Monoclinic Cu3AgAu4O8 from first principles

Cu3AgAu4O8 was derived from AuO (C2/m; itself a constructed crystal) by making a 2 + 2 superlattice of Au and Ag (100) planes, then replacing 75% of the Ag by Cu in an ordered pattern.

VASP relaxed the cell in rev-vdW-DF2, with PBE PAW potentials (O, Cu, Ag, Au), a 520 eV cutoff, Gaussian smearing of 0.1 eV.

Computing times, on virtual CPUs of a shared Intel Xeon server
Method | k-points | One run
rev-vdW-DF2 (VASP) | 10×5×3 | 4.3 min on 8 CPUs
One run is the wall time to compute the 16-atom cell from scratch, at fixed geometry with those k-points, plus any analysis of its bands, orbitals and charges, which differs between methods.

The density of states is a broadened average over interpolated bands, and can be 20% or more from the value at the Fermi level itself.

The crystal is monoclinic (Pm). Its primitive cell in POSCAR format:
Cu3AgAu4O8
1.0
3.024 0 0
0 5.9145 -0.1632
0 -1.798 12.3414
O Cu Au Ag
8 3 4 1
Direct
0 0.8191 0.0556
0 0.6769 0.5533
0.5 0.6897 0.283
0.5 0.6747 0.8322
0.5 0.2218 0.1698
0.5 0.2559 0.7013
0 0.258 0.4214
0 0.4041 0.9868
0 0.111 0.0187
0.5 0.9473 0.2207
0.5 0.6103 0.0169
0 0.9663 0.4866
0.5 0.9729 0.7731
0.5 0.4676 0.4876
0 0.4661 0.7654
0 0.4585 0.2276

Formation energy (eV/atom): rev-vdW-DF2 gives −0.276
Volume per atom (Å³): rev-vdW-DF2 gives 13.74
Density of states within 0.4 eV of E_F (states/eV per atom): rev-vdW-DF2 gives 0.41

It has no band gap in rev-vdW-DF2, and the states at the Fermi level are mainly Cu d and O p.

Its rev-vdW-DF2 energy of mixing from AgAuO2 and CuAuO2 in the P21/m structure is +19 meV/atom.